Relaxed structures from a DFT study of the hcp Ru(0001) / 7.1 N atoms per nm² / fcc Rh(111) junction

They can include metastable forms and reference structures, such as a clean host or a free molecule. Learned potentials proposed many of the starting structures, and made any amorphous part.

The stack (N4Rh45Ru45), relaxed in r2SCAN under constraints:
94
Lattice="8.0878 0 0 -4.0439 7.0043 0 0 0 34" pbc="T T F"
Ru 0 1.557 6.5
Ru 2.696 1.557 6.5
Ru 5.392 1.557 6.5
Ru -1.348 3.891 6.5
Ru 1.348 3.891 6.5
Ru 4.044 3.891 6.5
Ru -2.696 6.226 6.5
Ru 0 6.226 6.5
Ru 2.696 6.226 6.5
Ru 0 0 8.635
Ru 2.696 0 8.635
Ru 5.392 0 8.635
Ru -1.348 2.335 8.635
Ru 1.348 2.335 8.635
Ru 4.044 2.335 8.635
Ru -2.696 4.67 8.635
Ru 0 4.67 8.635
Ru 2.696 4.67 8.635
Ru -0.004 1.559 10.743
Ru 2.7 1.559 10.743
Ru 5.392 1.56 10.74
Ru -1.349 3.893 10.739
Ru 4.045 3.893 10.739
Ru 1.348 3.896 10.753
Ru -2.696 6.216 10.76
Ru 0.002 6.219 10.769
Ru 2.694 6.219 10.769
Ru 0.003 0.002 12.886
Ru 2.693 0.002 12.886
Ru 5.392 0.009 12.884
Ru 1.348 2.335 12.872
Ru 4.058 2.347 12.91
Ru 6.726 2.347 12.91
Ru -0.012 4.643 12.925
Ru 2.708 4.643 12.925
Ru 5.392 4.647 12.911
Ru -0.058 1.623 15.04
Ru 2.754 1.623 15.04
Ru -2.696 6.17 15.041
Ru -0.007 6.182 15.026
Ru 2.703 6.182 15.026
Ru 5.392 1.694 15.075
Ru 1.348 3.979 15.061
Ru -1.373 3.898 15.159
Ru 4.069 3.898 15.159
N -0.001 0.038 16.126
N 2.697 0.038 16.126
N 5.392 0.073 16.091
N 1.348 2.389 16.109
Rh -2.696 4.698 17.434
Rh -0.001 4.733 17.445
Rh 2.697 4.733 17.445
Rh -1.346 2.416 17.495
Rh 4.042 2.416 17.495
Rh -0.01 0.038 18.003
Rh 2.706 0.038 18.003
Rh 5.392 0.064 17.976
Rh 1.348 2.451 17.981
Rh -1.342 3.995 19.852
Rh 4.038 3.995 19.852
Rh -0.038 1.671 20.046
Rh 2.733 1.671 20.046
Rh 5.392 1.728 19.953
Rh 1.348 4.048 19.999
Rh -2.696 6.291 20.083
Rh -0.001 6.29 20.086
Rh 2.696 6.29 20.086
Rh -0.001 0.102 22.236
Rh 2.696 0.102 22.236
Rh 5.392 0.108 22.226
Rh -1.354 2.443 22.197
Rh 1.348 2.438 22.218
Rh 4.05 2.443 22.197
Rh -2.696 4.754 22.197
Rh -0.007 4.755 22.208
Rh 2.703 4.755 22.208
Rh 1.348 0.875 24.37
Rh 4.044 0.875 24.37
Rh 6.74 0.875 24.37
Rh 0 3.21 24.37
Rh 2.696 3.21 24.37
Rh 5.392 3.21 24.37
Rh -1.348 5.544 24.37
Rh 1.348 5.544 24.37
Rh 4.044 5.544 24.37
Rh 0 1.653 26.56
Rh 2.696 1.653 26.56
Rh 5.392 1.653 26.56
Rh -1.348 3.988 26.56
Rh 1.348 3.988 26.56
Rh 4.044 3.988 26.56
Rh -2.696 6.323 26.56
Rh 0 6.323 26.56
Rh 2.696 6.323 26.56

The stack (N4Rh45Ru45), relaxed in r2SCAN under constraints:
94
Lattice="8.0878 0 0 -4.0439 7.0043 0 0 0 34" pbc="T T F"
Ru 0 1.557 6.5
Ru 2.696 1.557 6.5
Ru 5.392 1.557 6.5
Ru -1.348 3.891 6.5
Ru 1.348 3.891 6.5
Ru 4.044 3.891 6.5
Ru -2.696 6.226 6.5
Ru 0 6.226 6.5
Ru 2.696 6.226 6.5
Ru 0 0 8.635
Ru 2.696 0 8.635
Ru 5.392 0 8.635
Ru -1.348 2.335 8.635
Ru 1.348 2.335 8.635
Ru 4.044 2.335 8.635
Ru -2.696 4.67 8.635
Ru 0 4.67 8.635
Ru 2.696 4.67 8.635
Ru 4.044 3.886 10.742
Ru -2.695 6.23 10.739
Ru 0 6.231 10.742
Ru 2.695 6.23 10.739
Ru 2.7 1.55 10.76
Ru 5.388 1.55 10.76
Ru 0 1.55 10.768
Ru -1.344 3.894 10.751
Ru 1.344 3.894 10.751
Ru 1.354 2.334 12.88
Ru 4.044 2.308 12.921
Ru 6.734 2.334 12.88
Ru -2.693 4.671 12.875
Ru 0 4.697 12.896
Ru 2.693 4.671 12.875
Ru -1.341 6.997 12.935
Ru 1.341 6.997 12.935
Ru 4.044 6.981 12.928
Ru 0 1.497 15.026
Ru 4.044 3.837 15.018
Ru -1.297 3.957 15.02
Ru 1.297 3.957 15.02
Ru 2.78 1.5 15.09
Ru 5.307 1.5 15.09
Ru -2.69 6.316 15.074
Ru 2.69 6.316 15.074
Ru 0 6.261 15.229
N 1.377 2.349 16.078
N 6.711 2.349 16.078
N -2.709 4.71 16.091
N 2.709 4.71 16.091
Rh 0 0.039 17.512
Rh 2.716 0.016 17.522
Rh 5.372 0.016 17.522
Rh 0 4.701 17.47
Rh 4.044 2.331 17.552
Rh 1.358 2.341 17.952
Rh 6.729 2.341 17.952
Rh -2.698 4.702 17.963
Rh 2.698 4.702 17.963
Rh 4.044 0.788 19.863
Rh 1.35 0.743 19.96
Rh 6.738 0.743 19.96
Rh 0 3.139 20.015
Rh 2.718 3.112 20.028
Rh 5.37 3.112 20.028
Rh -1.312 5.469 19.98
Rh 1.312 5.469 19.98
Rh 4.044 5.484 20.051
Rh 2.698 1.548 22.177
Rh 5.39 1.548 22.177
Rh 0 1.558 22.18
Rh -1.351 3.9 22.194
Rh 1.351 3.9 22.194
Rh 4.044 3.902 22.21
Rh -2.682 6.236 22.198
Rh 0 6.249 22.179
Rh 2.682 6.236 22.198
Rh 0 0.004 24.352
Rh 2.696 0.004 24.352
Rh 5.392 0.004 24.352
Rh -1.348 2.338 24.352
Rh 1.348 2.338 24.352
Rh 4.044 2.338 24.352
Rh -2.696 4.673 24.352
Rh 0 4.673 24.352
Rh 2.696 4.673 24.352
Rh 1.348 0.782 26.543
Rh 4.044 0.782 26.543
Rh 6.74 0.782 26.543
Rh 0 3.117 26.543
Rh 2.696 3.117 26.543
Rh 5.392 3.117 26.543
Rh -1.348 5.451 26.543
Rh 1.348 5.451 26.543
Rh 4.044 5.451 26.543

The stack (N4Rh45Ru45), relaxed in r2SCAN under constraints:
94
Lattice="8.0878 0 0 -4.0439 7.0043 0 0 0 34" pbc="T T F"
Ru 0 1.557 6.5
Ru 2.696 1.557 6.5
Ru 5.392 1.557 6.5
Ru -1.348 3.891 6.5
Ru 1.348 3.891 6.5
Ru 4.044 3.891 6.5
Ru -2.696 6.226 6.5
Ru 0 6.226 6.5
Ru 2.696 6.226 6.5
Ru 0 0 8.635
Ru 2.696 0 8.635
Ru 5.392 0 8.635
Ru -1.348 2.335 8.635
Ru 1.348 2.335 8.635
Ru 4.044 2.335 8.635
Ru -2.696 4.67 8.635
Ru 0 4.67 8.635
Ru 2.696 4.67 8.635
Ru 5.396 1.554 10.739
Ru -1.344 3.889 10.74
Ru 4.04 3.894 10.742
Ru 0.004 6.223 10.742
Ru -0.006 1.56 10.766
Ru 2.697 1.552 10.751
Ru 1.344 3.897 10.758
Ru -2.692 6.227 10.75
Ru 2.689 6.226 10.758
Ru 1.35 2.339 12.878
Ru 4.045 2.33 12.876
Ru 6.721 2.344 12.929
Ru -2.693 4.671 12.876
Ru -0.003 4.678 12.934
Ru 2.675 4.682 12.921
Ru -1.325 6.991 12.896
Ru 1.338 7.001 12.933
Ru 4.041 6.999 12.878
Ru 2.727 1.479 15.023
Ru -0.051 1.585 15.027
Ru 3.995 3.919 15.023
Ru -2.614 6.238 15.023
Ru 5.463 1.507 15.077
Ru -1.271 3.852 15.076
Ru 1.341 3.99 15.087
Ru 2.607 6.182 15.087
Ru 0.029 6.208 15.222
N 4.082 2.327 16.099
N 1.374 2.353 16.084
N -2.67 4.641 16.098
N 4.04 6.973 16.084
Rh -1.311 2.311 17.487
Rh 0.025 4.675 17.491
Rh 2.694 4.669 17.512
Rh -1.32 6.986 17.454
Rh 1.354 6.978 17.491
Rh 1.363 2.338 17.954
Rh 4.073 2.316 17.968
Rh -2.664 4.652 17.967
Rh 4.044 6.988 17.954
Rh 1.364 5.437 19.832
Rh 4.046 0.715 19.973
Rh 1.389 0.753 20.02
Rh 6.7 0.804 19.954
Rh -0.044 3.133 19.952
Rh 2.699 3.15 20.032
Rh 4.012 5.424 20.031
Rh -1.294 5.475 19.973
Rh 5.432 3.088 20.051
Rh -1.33 2.321 22.186
Rh 1.352 2.329 22.196
Rh 4.048 2.323 22.199
Rh -2.686 4.667 22.198
Rh 0.015 4.661 22.167
Rh 2.693 4.668 22.186
Rh -4.04 7 22.196
Rh -1.339 6.996 22.188
Rh 1.359 6.989 22.168
Rh 0.008 1.552 24.343
Rh 2.704 1.552 24.343
Rh 5.4 1.552 24.343
Rh -1.34 3.887 24.343
Rh 1.356 3.887 24.343
Rh 4.052 3.887 24.343
Rh -2.688 6.222 24.343
Rh 0.008 6.222 24.343
Rh 2.704 6.222 24.343
Rh 1.356 0.774 26.534
Rh 4.052 0.774 26.534
Rh 6.748 0.774 26.534
Rh 0.008 3.109 26.534
Rh 2.704 3.109 26.534
Rh 5.4 3.109 26.534
Rh -1.34 5.444 26.534
Rh 1.356 5.444 26.534
Rh 4.052 5.444 26.534

The stack (N4Rh45Ru44), relaxed in r2SCAN under constraints:
93
Lattice="8.0878 0 0 -4.0439 7.0043 0 0 0 34" pbc="T T F"
Ru 0 1.557 6.5
Ru 2.696 1.557 6.5
Ru 5.392 1.557 6.5
Ru -1.348 3.891 6.5
Ru 1.348 3.891 6.5
Ru 4.044 3.891 6.5
Ru -2.696 6.226 6.5
Ru 0 6.226 6.5
Ru 2.696 6.226 6.5
Ru 0 0 8.635
Ru 2.696 0 8.635
Ru 5.392 0 8.635
Ru -1.348 2.335 8.635
Ru 1.348 2.335 8.635
Ru 4.044 2.335 8.635
Ru -2.696 4.67 8.635
Ru 0 4.67 8.635
Ru 2.696 4.67 8.635
Ru 0.001 1.558 10.73
Ru 2.686 1.564 10.745
Ru 1.348 3.888 10.731
Ru 4.043 3.892 10.737
Ru -2.696 6.228 10.73
Ru 2.693 6.22 10.74
Ru 5.382 1.567 10.775
Ru -1.363 3.903 10.774
Ru -0.015 6.225 10.776
Ru -4.004 6.975 12.848
Ru 5.28 0.064 12.923
Ru 1.351 2.327 12.889
Ru 6.646 2.395 12.914
Ru 2.716 4.623 12.869
Ru -0.103 4.725 12.935
Ru 4.069 2.328 12.991
Ru -2.668 4.669 13.011
Ru -1.332 7.003 12.985
N -0.07 1.526 14.08
N 1.303 3.935 14.118
N 2.643 6.214 14.107
Ru 5.225 3.233 15.148
Ru 3.871 0.84 15.156
Ru -1.47 5.596 15.176
Ru 1.323 0.802 15.28
Ru 6.546 0.814 15.345
Ru 2.661 3.133 15.304
Ru 4.042 5.461 15.312
Ru 1.167 5.536 15.382
N 6.581 2.51 16.362
Rh 2.575 1.659 17.435
Rh -2.813 6.332 17.438
Rh 5.234 1.646 17.517
Rh -0.051 1.657 17.495
Rh 1.245 3.991 17.478
Rh 3.9 3.995 17.453
Rh -1.434 4.084 17.501
Rh -0.111 6.329 17.457
Rh 2.579 6.267 17.515
Rh 2.58 0.085 19.696
Rh 5.279 0.093 19.709
Rh 7.98 0.091 19.71
Rh 1.234 2.406 19.695
Rh 3.933 2.419 19.704
Rh 6.627 2.426 19.744
Rh 2.585 4.74 19.718
Rh -0.119 4.759 19.709
Rh 5.283 4.755 19.709
Rh -0.112 1.637 21.914
Rh 2.586 1.637 21.913
Rh 5.278 1.636 21.916
Rh -1.459 3.978 21.916
Rh 1.231 3.97 21.907
Rh 3.931 3.974 21.91
Rh -2.814 6.306 21.909
Rh -0.109 6.31 21.913
Rh 2.585 6.305 21.909
Rh 1.235 0.864 24.073
Rh 3.931 0.864 24.073
Rh 6.627 0.864 24.073
Rh -0.113 3.198 24.073
Rh 2.583 3.198 24.073
Rh 5.279 3.198 24.073
Rh -1.461 5.533 24.073
Rh 1.235 5.533 24.073
Rh 3.931 5.533 24.073
Rh 2.583 0.085 26.264
Rh 5.279 0.085 26.264
Rh 7.975 0.085 26.264
Rh 1.235 2.42 26.264
Rh 3.931 2.42 26.264
Rh 6.627 2.42 26.264
Rh -0.113 4.755 26.264
Rh 2.583 4.755 26.264
Rh 5.279 4.755 26.264

One of the parted halves (N3Ru45), relaxed in r2SCAN with the first 18 atoms held:
48
Lattice="8.0878 0 0 -4.0439 7.0043 0 0 0 34" pbc="T T F"
Ru 0 1.557 6.5
Ru 2.696 1.557 6.5
Ru 5.392 1.557 6.5
Ru -1.348 3.891 6.5
Ru 1.348 3.891 6.5
Ru 4.044 3.891 6.5
Ru -2.696 6.226 6.5
Ru 0 6.226 6.5
Ru 2.696 6.226 6.5
Ru 0 0 8.635
Ru 2.696 0 8.635
Ru 5.392 0 8.635
Ru -1.348 2.335 8.635
Ru 1.348 2.335 8.635
Ru 4.044 2.335 8.635
Ru -2.696 4.67 8.635
Ru 0 4.67 8.635
Ru 2.696 4.67 8.635
Ru -0.002 1.556 10.749
Ru 2.698 1.556 10.75
Ru 5.392 1.558 10.748
Ru -1.347 3.891 10.75
Ru 1.347 3.893 10.748
Ru 4.042 3.891 10.75
Ru -2.696 6.228 10.748
Ru -0.002 6.226 10.749
Ru 2.697 6.225 10.75
Ru 0 0 12.945
Ru 2.695 -0.001 12.946
Ru 1.348 2.334 12.881
Ru 4.045 2.334 12.946
Ru 6.738 2.335 12.946
Ru 0 4.669 12.945
Ru 2.694 4.669 12.945
Ru 5.391 4.669 12.881
Ru 1.347 7.003 12.881
Ru -0.022 1.544 15.025
Ru 2.717 1.544 15.025
Ru 5.391 1.583 15.024
Ru -1.327 3.879 15.026
Ru 1.347 3.918 15.024
Ru 4.022 3.879 15.025
Ru -0.023 6.213 15.026
Ru 2.717 6.214 15.025
Ru -2.697 6.253 15.024
N 5.391 0.003 16.085
N 1.347 2.338 16.084
N -2.697 4.673 16.085

One of the parted halves (NRh45), relaxed in r2SCAN with the first 18 atoms held:
46
Lattice="8.0878 0 0 -4.0439 7.0043 0 0 0 34" pbc="T T F"
Rh 1.348 2.333 24.347
Rh 4.044 2.333 24.347
Rh 6.739 2.333 24.347
Rh 0 4.668 24.347
Rh 2.696 4.668 24.347
Rh 5.391 4.668 24.347
Rh -1.348 7.003 24.347
Rh 1.348 7.003 24.347
Rh 4.044 7.003 24.347
Rh 1.348 0.777 26.537
Rh 4.044 0.777 26.537
Rh 6.739 0.777 26.537
Rh 0 3.112 26.537
Rh 2.696 3.112 26.537
Rh 5.391 3.112 26.537
Rh -1.348 5.446 26.537
Rh 1.348 5.446 26.537
Rh 4.044 5.446 26.537
N 5.39 3.116 16.782
Rh -0.001 0.003 17.813
Rh 2.694 0.004 17.813
Rh -1.301 2.308 17.76
Rh 1.346 2.342 17.813
Rh 3.994 2.309 17.76
Rh -2.698 4.73 17.758
Rh 0.039 4.696 17.845
Rh 2.653 4.696 17.845
Rh 1.346 6.961 17.846
Rh 1.346 0.78 19.977
Rh 4.045 0.788 19.978
Rh 6.735 0.788 19.978
Rh -0.012 3.114 19.977
Rh 2.704 3.113 19.977
Rh 5.39 3.114 20.027
Rh -1.354 5.443 19.975
Rh 1.346 5.449 19.997
Rh 4.047 5.443 19.975
Rh 0.001 1.556 22.165
Rh 2.693 1.556 22.165
Rh 5.391 1.55 22.169
Rh -1.343 3.895 22.17
Rh 1.347 3.893 22.174
Rh 4.037 3.895 22.17
Rh -2.697 6.229 22.165
Rh 0.001 6.224 22.173
Rh 2.692 6.225 22.173

One of the parted halves (N2Ru45), relaxed in r2SCAN with the first 18 atoms held:
47
Lattice="8.0878 0 0 -4.0439 7.0043 0 0 0 34" pbc="T T F"
Ru 0 1.557 6.5
Ru 2.696 1.557 6.5
Ru 5.392 1.557 6.5
Ru -1.348 3.891 6.5
Ru 1.348 3.891 6.5
Ru 4.044 3.891 6.5
Ru -2.696 6.226 6.5
Ru 0 6.226 6.5
Ru 2.696 6.226 6.5
Ru 0 0 8.635
Ru 2.696 0 8.635
Ru 5.392 0 8.635
Ru -1.348 2.335 8.635
Ru 1.348 2.335 8.635
Ru 4.044 2.335 8.635
Ru -2.696 4.67 8.635
Ru 0 4.67 8.635
Ru 2.696 4.67 8.635
Ru 0.002 1.557 10.749
Ru 2.695 1.557 10.749
Ru 1.348 3.887 10.749
Ru 5.392 1.563 10.769
Ru -1.343 3.888 10.754
Ru 4.04 3.888 10.754
Ru -2.696 6.229 10.753
Ru -0.006 6.221 10.769
Ru 2.703 6.221 10.769
Ru 1.349 7.002 12.846
Ru 1.349 2.333 12.899
Ru 4.052 2.327 12.942
Ru 6.734 2.328 12.942
Ru -2.695 4.669 12.916
Ru 0.003 4.677 12.942
Ru 2.695 4.677 12.942
Ru -1.338 7 12.942
Ru 4.035 7.001 12.942
Ru -0.026 1.538 15.017
Ru 2.726 1.539 15.018
Ru -1.405 3.923 14.974
Ru 1.35 3.927 15.016
Ru 4.103 3.923 14.974
Ru -2.695 6.16 14.974
Ru 5.394 1.64 15.054
Ru -0.069 6.183 15.052
Ru 2.768 6.184 15.052
N 5.393 0.002 16.047
N 1.351 2.339 16.053

One of the parted halves (N2Rh45), relaxed in r2SCAN with the first 18 atoms held:
47
Lattice="8.0878 0 0 -4.0439 7.0043 0 0 0 34" pbc="T T F"
Rh 1.348 2.333 24.347
Rh 4.044 2.333 24.347
Rh 6.739 2.333 24.347
Rh 0 4.668 24.347
Rh 2.696 4.668 24.347
Rh 5.391 4.668 24.347
Rh -1.348 7.003 24.347
Rh 1.348 7.003 24.347
Rh 4.044 7.003 24.347
Rh 1.348 0.777 26.537
Rh 4.044 0.777 26.537
Rh 6.739 0.777 26.537
Rh 0 3.112 26.537
Rh 2.696 3.112 26.537
Rh 5.391 3.112 26.537
Rh -1.348 5.446 26.537
Rh 1.348 5.446 26.537
Rh 4.044 5.446 26.537
N 5.389 3.115 16.737
N 1.346 5.448 16.75
Rh -1.311 2.315 17.747
Rh 4.003 2.316 17.747
Rh -2.699 4.716 17.747
Rh 0.041 0.029 17.828
Rh 2.651 0.029 17.828
Rh 5.389 0.022 17.768
Rh 1.345 2.284 17.827
Rh -0.021 4.662 17.768
Rh 2.711 4.662 17.768
Rh 1.346 0.78 20.001
Rh 4.05 0.777 19.973
Rh 6.729 0.778 19.973
Rh -0.005 3.124 19.973
Rh 2.696 3.123 19.973
Rh 5.39 3.114 20.031
Rh -1.342 5.443 19.971
Rh 1.346 5.45 20.037
Rh 4.034 5.443 19.971
Rh 0.004 1.555 22.173
Rh 2.689 1.555 22.173
Rh 5.391 1.553 22.168
Rh -1.345 3.895 22.169
Rh 1.346 3.889 22.179
Rh 4.038 3.895 22.169
Rh -2.697 6.234 22.173
Rh -0.004 6.228 22.179
Rh 2.697 6.228 22.179

One of the parted halves (NRu45), relaxed in r2SCAN with the first 18 atoms held:
46
Lattice="8.0878 0 0 -4.0439 7.0043 0 0 0 34" pbc="T T F"
Ru 0 1.557 6.5
Ru 2.696 1.557 6.5
Ru 5.392 1.557 6.5
Ru -1.348 3.891 6.5
Ru 1.348 3.891 6.5
Ru 4.044 3.891 6.5
Ru -2.696 6.226 6.5
Ru 0 6.226 6.5
Ru 2.696 6.226 6.5
Ru 0 0 8.635
Ru 2.696 0 8.635
Ru 5.392 0 8.635
Ru -1.348 2.335 8.635
Ru 1.348 2.335 8.635
Ru 4.044 2.335 8.635
Ru -2.696 4.67 8.635
Ru 0 4.67 8.635
Ru 2.696 4.67 8.635
Ru 5.392 1.554 10.75
Ru 0 6.225 10.749
Ru 2.695 6.224 10.749
Ru -0.004 1.553 10.775
Ru 2.699 1.554 10.776
Ru -1.344 3.887 10.768
Ru 1.348 3.895 10.774
Ru 4.04 3.887 10.768
Ru -2.696 6.228 10.769
Ru 5.391 0 12.917
Ru -1.349 2.341 12.932
Ru 1.347 2.335 12.914
Ru 4.043 2.341 12.932
Ru -0.008 4.666 12.932
Ru 2.702 4.665 12.932
Ru 5.391 4.668 12.86
Ru -4.038 7.001 12.931
Ru -1.356 7.001 12.931
Ru -0.014 1.548 14.988
Ru 2.707 1.548 14.988
Ru 5.391 1.493 14.962
Ru -1.28 3.848 15.04
Ru 3.974 3.849 15.04
Ru 1.347 3.903 14.988
Ru -2.697 6.308 15.039
Ru 0.055 6.257 14.963
Ru 2.638 6.256 14.963
N -2.696 4.672 16.021

One of the parted halves (N3Rh45), relaxed in r2SCAN with the first 18 atoms held:
48
Lattice="8.0878 0 0 -4.0439 7.0043 0 0 0 34" pbc="T T F"
Rh 1.348 2.333 24.347
Rh 4.044 2.333 24.347
Rh 6.739 2.333 24.347
Rh 0 4.668 24.347
Rh 2.696 4.668 24.347
Rh 5.391 4.668 24.347
Rh -1.348 7.003 24.347
Rh 1.348 7.003 24.347
Rh 4.044 7.003 24.347
Rh 1.348 0.777 26.537
Rh 4.044 0.777 26.537
Rh 6.739 0.777 26.537
Rh 0 3.112 26.537
Rh 2.696 3.112 26.537
Rh 5.391 3.112 26.537
Rh -1.348 5.446 26.537
Rh 1.348 5.446 26.537
Rh 4.044 5.446 26.537
N 1.347 0.775 16.709
N 5.39 3.111 16.708
N 1.346 5.445 16.71
Rh 5.39 0.01 17.755
Rh -1.34 2.33 17.754
Rh 1.346 2.345 17.754
Rh 4.031 2.331 17.755
Rh -2.698 4.679 17.754
Rh -0.012 4.664 17.755
Rh 2.706 4.665 17.755
Rh -1.339 7 17.754
Rh 4.032 7 17.755
Rh 1.346 0.779 20.042
Rh 4.04 0.779 19.967
Rh 6.74 0.779 19.966
Rh -0.004 3.114 19.966
Rh 2.696 3.113 19.966
Rh 5.39 3.114 20.042
Rh -1.348 5.448 19.966
Rh 1.346 5.449 20.043
Rh 4.04 5.448 19.966
Rh -0.002 1.558 22.178
Rh 2.695 1.558 22.177
Rh 5.39 1.558 22.177
Rh -1.349 3.893 22.178
Rh 1.346 3.893 22.177
Rh 4.042 3.893 22.178
Rh -2.697 6.227 22.177
Rh -0.002 6.228 22.178
Rh 2.695 6.228 22.178

One of the parted halves (N3Ru45), relaxed in r2SCAN with the first 18 atoms held:
48
Lattice="8.0878 0 0 -4.0439 7.0043 0 0 0 34" pbc="T T F"
Ru 0 1.557 6.5
Ru 2.696 1.557 6.5
Ru 5.392 1.557 6.5
Ru -1.348 3.891 6.5
Ru 1.348 3.891 6.5
Ru 4.044 3.891 6.5
Ru -2.696 6.226 6.5
Ru 0 6.226 6.5
Ru 2.696 6.226 6.5
Ru 0 0 8.635
Ru 2.696 0 8.635
Ru 5.392 0 8.635
Ru -1.348 2.335 8.635
Ru 1.348 2.335 8.635
Ru 4.044 2.335 8.635
Ru -2.696 4.67 8.635
Ru 0 4.67 8.635
Ru 2.696 4.67 8.635
Ru 0.002 1.556 10.75
Ru 2.696 1.558 10.749
Ru 5.39 1.556 10.75
Ru -1.348 3.893 10.749
Ru 1.346 3.891 10.75
Ru 4.045 3.891 10.75
Ru -2.697 6.226 10.75
Ru 0.001 6.226 10.75
Ru 2.696 6.228 10.749
Ru 5.393 0 12.946
Ru 8.087 0 12.946
Ru -1.348 2.334 12.882
Ru 1.349 2.334 12.947
Ru 4.043 2.335 12.946
Ru -2.695 4.669 12.946
Ru -0.001 4.669 12.946
Ru 2.696 4.669 12.882
Ru -1.348 7.004 12.882
Ru 0.022 1.544 15.027
Ru 5.371 1.545 15.027
Ru 2.697 1.583 15.025
Ru -1.348 3.919 15.026
Ru 1.326 3.879 15.027
Ru 4.065 3.879 15.026
Ru -2.717 6.214 15.027
Ru 0.022 6.214 15.027
Ru 2.696 6.253 15.025
N 2.697 0.004 16.086
N -1.347 2.34 16.087
N 2.695 4.674 16.085

One of the parted halves (NRh45), relaxed in r2SCAN with the first 18 atoms held:
46
Lattice="8.0878 0 0 -4.0439 7.0043 0 0 0 34" pbc="T T F"
Rh 1.348 2.333 24.347
Rh 4.044 2.333 24.347
Rh 6.739 2.333 24.347
Rh 0 4.668 24.347
Rh 2.696 4.668 24.347
Rh 5.391 4.668 24.347
Rh -1.348 7.003 24.347
Rh 1.348 7.003 24.347
Rh 4.044 7.003 24.347
Rh 1.348 0.777 26.537
Rh 4.044 0.777 26.537
Rh 6.739 0.777 26.537
Rh 0 3.112 26.537
Rh 2.696 3.112 26.537
Rh 5.391 3.112 26.537
Rh -1.348 5.446 26.537
Rh 1.348 5.446 26.537
Rh 4.044 5.446 26.537
N -1.348 5.452 16.783
Rh 5.433 0.029 17.845
Rh 8.047 0.029 17.845
Rh 2.696 0.063 17.758
Rh 1.349 2.34 17.814
Rh 4.044 2.34 17.814
Rh 6.74 2.293 17.847
Rh 0.049 4.645 17.76
Rh 5.343 4.645 17.76
Rh 2.696 4.679 17.813
Rh 1.353 0.775 19.975
Rh 4.039 0.775 19.975
Rh 6.74 0.782 19.998
Rh -0.003 3.124 19.978
Rh 2.696 3.116 19.977
Rh 5.395 3.124 19.978
Rh 1.338 5.449 19.977
Rh 4.054 5.45 19.976
Rh -1.348 5.45 20.027
Rh -0.003 1.556 22.174
Rh 2.696 1.56 22.165
Rh 5.394 1.556 22.173
Rh -1.348 3.885 22.169
Rh 1.35 3.891 22.165
Rh 4.042 3.891 22.165
Rh -2.702 6.231 22.17
Rh 0.006 6.231 22.17
Rh 2.696 6.229 22.173

One of the parted halves (N2Ru45), relaxed in r2SCAN with the first 18 atoms held:
47
Lattice="8.0878 0 0 -4.0439 7.0043 0 0 0 34" pbc="T T F"
Ru 0 1.557 6.5
Ru 2.696 1.557 6.5
Ru 5.392 1.557 6.5
Ru -1.348 3.891 6.5
Ru 1.348 3.891 6.5
Ru 4.044 3.891 6.5
Ru -2.696 6.226 6.5
Ru 0 6.226 6.5
Ru 2.696 6.226 6.5
Ru 0 0 8.635
Ru 2.696 0 8.635
Ru 5.392 0 8.635
Ru -1.348 2.335 8.635
Ru 1.348 2.335 8.635
Ru 4.044 2.335 8.635
Ru -2.696 4.67 8.635
Ru 0 4.67 8.635
Ru 2.696 4.67 8.635
Ru 1.35 3.892 10.749
Ru 4.043 3.892 10.749
Ru 2.697 6.222 10.749
Ru 0.007 1.552 10.769
Ru 2.697 1.56 10.754
Ru 5.387 1.552 10.769
Ru -1.347 3.898 10.77
Ru -2.699 6.223 10.753
Ru 0.005 6.223 10.754
Ru -1.346 2.333 12.846
Ru -0.001 0.008 12.941
Ru 2.697 0.001 12.916
Ru 5.396 0.008 12.941
Ru 1.341 2.331 12.941
Ru 4.055 2.332 12.941
Ru -2.687 4.663 12.942
Ru -0.005 4.663 12.942
Ru 2.697 4.668 12.899
Ru 2.698 1.492 14.974
Ru 1.321 3.874 15.017
Ru 4.074 3.873 15.016
Ru -2.636 6.259 14.974
Ru -0.056 6.259 14.973
Ru 2.697 6.263 15.015
Ru 0.072 1.515 15.052
Ru 5.324 1.516 15.053
Ru -1.346 3.977 15.054
N -1.345 2.341 16.048
N 2.699 4.674 16.052

One of the parted halves (N2Rh45), relaxed in r2SCAN with the first 18 atoms held:
47
Lattice="8.0878 0 0 -4.0439 7.0043 0 0 0 34" pbc="T T F"
Rh 1.348 2.333 24.347
Rh 4.044 2.333 24.347
Rh 6.739 2.333 24.347
Rh 0 4.668 24.347
Rh 2.696 4.668 24.347
Rh 5.391 4.668 24.347
Rh -1.348 7.003 24.347
Rh 1.348 7.003 24.347
Rh 4.044 7.003 24.347
Rh 1.348 0.777 26.537
Rh 4.044 0.777 26.537
Rh 6.739 0.777 26.537
Rh 0 3.112 26.537
Rh 2.696 3.112 26.537
Rh 5.391 3.112 26.537
Rh -1.348 5.446 26.537
Rh 1.348 5.446 26.537
Rh 4.044 5.446 26.537
N 6.738 0.777 16.75
N -1.35 5.447 16.736
Rh 2.694 0.044 17.747
Rh 0.037 4.648 17.747
Rh 5.351 4.648 17.747
Rh -1.35 2.355 17.768
Rh 1.389 2.362 17.828
Rh 3.998 2.362 17.828
Rh 2.694 4.617 17.827
Rh -4.028 6.994 17.768
Rh 1.328 6.994 17.768
Rh 1.338 0.772 19.971
Rh 4.05 0.772 19.971
Rh 6.738 0.779 20.037
Rh -0.01 3.11 19.973
Rh 2.694 3.113 20.001
Rh 5.398 3.11 19.973
Rh -1.35 5.447 20.031
Rh 1.344 5.456 19.973
Rh 4.044 5.456 19.973
Rh 0.001 1.558 22.179
Rh 2.695 1.563 22.174
Rh 5.388 1.558 22.179
Rh -1.349 3.887 22.168
Rh 1.352 3.888 22.173
Rh 4.037 3.888 22.173
Rh -2.702 6.228 22.169
Rh 0.003 6.229 22.169
Rh 2.695 6.223 22.179
